Relaxed structures: Im-3m Ta(110) on Fd-3m ZrMo2(111)

10 cells of Ta(110) on 3 of ZrMo2(111), with [1-13] along [10-1]; the film is strained by −0.3% and −2.3% in the plane and +1.4% along its normal. The learned potential PET-MAD placed the film on the substrate, for up to three pairs of terminations. DFT then relaxed up to 6 Å on each side of the interface, with the rest of the substrate held and the rest of the film rigid, and the same atoms of each slab alone.

The interface (Mo36Ta50Zr18), relaxed in r2SCAN+rVV10:
104
Lattice="5.3648 0 0 -2.6824 13.9382 0 0 0 35.84" pbc="T T F"
Zr 2.689 1.557 6.547
Zr 0.007 6.204 6.547
Zr 2.689 10.85 6.547
Mo 0.005 -0.001 7.02
Mo 2.687 4.645 7.02
Mo 0.005 9.291 7.02
Zr 0.008 3.098 7.486
Zr 2.69 7.745 7.486
Zr 0.007 12.39 7.486
Mo 1.349 0.776 9.085
Mo 4.027 0.776 9.089
Mo 2.687 3.094 9.087
Mo 1.345 5.422 9.089
Mo 4.031 5.422 9.085
Mo 0.004 7.74 9.087
Mo -1.337 10.068 9.089
Mo 1.349 10.068 9.085
Mo 2.687 12.386 9.087
Zr 0.002 3.099 10.719
Zr 2.684 7.745 10.719
Zr 0.002 12.391 10.719
Mo 2.683 1.549 11.245
Mo 0 6.195 11.245
Mo 2.683 10.841 11.245
Zr 0 0 11.798
Zr 2.682 4.646 11.798
Zr 0 9.292 11.798
Mo 1.329 2.316 13.423
Mo 4.009 2.315 13.423
Mo 0.007 4.651 13.426
Mo -1.321 6.973 13.433
Mo 1.36 6.982 13.426
Mo 2.696 9.306 13.453
Mo -1.355 11.606 13.463
Mo 1.338 11.611 13.454
Mo -0.025 13.93 13.45
Zr 2.698 4.654 15.059
Zr 0.03 9.294 15.085
Zr 2.626 13.93 15.091
Mo -0.021 3.105 15.584
Mo 2.743 7.756 15.612
Mo -0.053 12.385 15.631
Zr 2.587 1.565 16.17
Zr 0.064 6.183 16.158
Zr 2.674 10.845 16.27
Mo -0.144 1.601 17.757
Mo 1.334 3.887 17.772
Mo 3.994 3.878 17.753
Mo 2.796 6.148 17.752
Mo -1.067 8.411 17.807
Mo 1.566 8.5 17.803
Mo -0.031 10.802 17.803
Mo -1.631 13.199 17.782
Mo 1.056 13.304 17.818
Ta 2.438 1.722 19.485
Ta 0.187 6.033 19.467
Ta -1.588 10.192 20.011
Ta 1.524 11.513 19.995
Ta 4.895 0.343 20.14
Ta -0.093 3.181 20.149
Ta 2.742 4.595 20.115
Ta 3.11 7.436 20.164
Ta 0.688 8.813 20.199
Ta -0.744 12.887 20.195
Ta 4.273 5.282 22.348
Ta 0.873 1.14 22.385
Ta 3.736 2.483 22.36
Ta 1.328 3.886 22.441
Ta 1.765 6.632 22.395
Ta 2.369 9.456 22.433
Ta -0.028 10.857 22.444
Ta 2.944 12.253 22.428
Ta 0.6 13.645 22.448
Ta -0.647 8.065 22.462
Ta 4.671 0.399 24.788
Ta 2.257 1.792 24.788
Ta -0.158 3.186 24.788
Ta 2.793 4.58 24.788
Ta 0.379 5.974 24.788
Ta 3.33 7.368 24.788
Ta 0.915 8.761 24.788
Ta -1.499 10.155 24.788
Ta 1.452 11.549 24.788
Ta -0.962 12.943 24.788
Ta 0.781 1.096 27.177
Ta 3.732 2.49 27.177
Ta 1.317 3.884 27.177
Ta 4.268 5.277 27.177
Ta 1.854 6.671 27.177
Ta -0.56 8.065 27.177
Ta 2.39 9.459 27.177
Ta -0.024 10.853 27.177
Ta 2.927 12.247 27.177
Ta 0.513 13.64 27.177
Ta 4.669 0.395 29.417
Ta 2.255 1.789 29.417
Ta -0.159 3.183 29.417
Ta 2.792 4.576 29.417
Ta 0.378 5.97 29.417
Ta 3.328 7.364 29.417
Ta 0.914 8.758 29.417
Ta -1.5 10.152 29.417
Ta 1.451 11.546 29.417
Ta -0.964 12.939 29.417

The strained slab of Im-3m Ta(110) alone (Ta50), relaxed in r2SCAN+rVV10:
50
Lattice="5.3648 0 0 -2.6824 13.9382 0 0 0 22.4" pbc="T T F"
Ta 4.672 0.393 6.579
Ta 2.257 1.787 6.579
Ta -0.157 3.181 6.579
Ta 2.794 4.574 6.579
Ta 0.38 5.968 6.579
Ta 3.331 7.362 6.579
Ta 0.916 8.756 6.579
Ta -1.498 10.15 6.579
Ta 1.453 11.543 6.579
Ta -0.961 12.937 6.579
Ta 0.782 1.089 8.85
Ta 3.733 2.483 8.85
Ta 1.319 3.877 8.85
Ta 4.269 5.271 8.85
Ta 1.855 6.665 8.85
Ta -0.559 8.058 8.85
Ta 2.392 9.452 8.85
Ta -0.023 10.846 8.85
Ta 2.928 12.24 8.85
Ta 0.514 13.634 8.85
Ta 4.672 0.393 11.201
Ta 2.258 1.786 11.201
Ta -0.156 3.18 11.201
Ta 2.794 4.574 11.201
Ta 0.38 5.968 11.201
Ta 3.331 7.362 11.201
Ta 0.917 8.755 11.201
Ta -1.498 10.149 11.201
Ta 1.453 11.543 11.201
Ta -0.961 12.937 11.201
Ta 0.782 1.09 13.59
Ta 3.733 2.484 13.59
Ta 1.319 3.878 13.59
Ta 4.269 5.271 13.59
Ta 1.855 6.665 13.59
Ta -0.559 8.059 13.59
Ta 2.392 9.453 13.59
Ta -0.023 10.847 13.59
Ta 2.928 12.241 13.59
Ta 0.514 13.634 13.59
Ta 4.671 0.389 15.83
Ta 2.256 1.783 15.83
Ta -0.158 3.176 15.83
Ta 2.793 4.57 15.83
Ta 0.379 5.964 15.83
Ta 3.329 7.358 15.83
Ta 0.915 8.752 15.83
Ta -1.499 10.146 15.83
Ta 1.452 11.54 15.83
Ta -0.962 12.933 15.83

The interface (Mo36Ta50Zr18), relaxed in r2SCAN+rVV10:
104
Lattice="5.3648 0 0 -2.6824 13.9382 0 0 0 35.84" pbc="T T F"
Mo 1.292 0.746 6.683
Mo 4.067 0.745 6.678
Mo 2.677 3.151 6.691
Mo 1.385 5.391 6.678
Mo 3.974 5.392 6.683
Mo -0.005 7.797 6.691
Mo -1.298 10.037 6.678
Mo 1.292 10.038 6.683
Mo 2.677 12.443 6.691
Zr -0.001 3.099 8.135
Zr 2.681 7.745 8.135
Zr -0.001 12.391 8.135
Mo 2.682 1.55 8.72
Mo 0 6.196 8.72
Mo 2.682 10.842 8.72
Zr 5.362 0.002 9.276
Zr 2.68 4.648 9.276
Zr -0.003 9.294 9.276
Mo 1.339 2.323 10.87
Mo 4.025 2.323 10.87
Mo -0.002 4.641 10.867
Mo 1.342 6.969 10.87
Mo 4.022 6.969 10.87
Mo 2.68 9.287 10.867
Mo -1.34 11.615 10.87
Mo 1.339 11.615 10.87
Mo -0.002 13.933 10.867
Zr 0 0 12.512
Zr 2.682 4.646 12.512
Zr 0 9.292 12.512
Mo 0.007 3.095 13.036
Mo 2.676 7.743 13.045
Mo 0.005 12.39 13.036
Zr 2.696 1.545 13.606
Zr -0.019 6.192 13.614
Zr 2.686 10.842 13.613
Mo 0.027 1.52 15.231
Mo 1.339 3.874 15.226
Mo 3.999 3.872 15.199
Mo 2.629 6.186 15.241
Mo -1.361 8.53 15.243
Mo 1.294 8.534 15.214
Mo -0.002 10.833 15.212
Mo -1.326 13.165 15.228
Mo 1.389 13.174 15.226
Zr 2.732 1.546 16.892
Zr -0.117 6.189 16.919
Zr 2.69 10.856 16.956
Mo 2.583 4.691 17.54
Zr 0.002 3.06 17.638
Mo -0.102 9.307 17.575
Zr 0.057 12.364 17.63
Mo -2.563 13.914 17.608
Zr 2.506 7.8 17.656
Ta 1.888 0.451 19.798
Ta 2.506 3.217 19.796
Ta 1.193 10.16 19.789
Ta 0.147 4.626 19.898
Ta 3.136 5.991 19.879
Ta 0.611 7.382 19.856
Ta -1.667 8.867 19.923
Ta -1.299 11.575 19.92
Ta 1.685 12.945 19.907
Ta 4.806 1.72 19.964
Ta 3.995 3.903 22.236
Ta 1.586 5.31 22.248
Ta -0.818 6.681 22.245
Ta 2.13 8.084 22.245
Ta -0.275 9.495 22.238
Ta 2.639 10.869 22.245
Ta 0.221 12.28 22.248
Ta -2.205 13.672 22.234
Ta 3.393 1.13 22.256
Ta 1.012 2.526 22.263
Ta 1.971 0.427 24.602
Ta 4.922 1.821 24.602
Ta 2.508 3.215 24.602
Ta 0.094 4.608 24.602
Ta 3.044 6.002 24.602
Ta 0.63 7.396 24.602
Ta 3.581 8.79 24.602
Ta 1.167 10.184 24.602
Ta -1.248 11.578 24.602
Ta 1.703 12.971 24.602
Ta 3.446 1.125 26.99
Ta 1.032 2.518 26.99
Ta 3.983 3.912 26.99
Ta 1.569 5.306 26.99
Ta -0.846 6.7 26.99
Ta 2.105 8.094 26.99
Ta -0.309 9.487 26.99
Ta 2.642 10.881 26.99
Ta 0.227 12.275 26.99
Ta -2.187 13.669 26.99
Ta 1.97 0.423 29.23
Ta 4.92 1.817 29.23
Ta 2.506 3.211 29.23
Ta 0.092 4.605 29.23
Ta 3.043 5.999 29.23
Ta 0.629 7.392 29.23
Ta 3.579 8.786 29.23
Ta 1.165 10.18 29.23
Ta -1.249 11.574 29.23
Ta 1.702 12.968 29.23
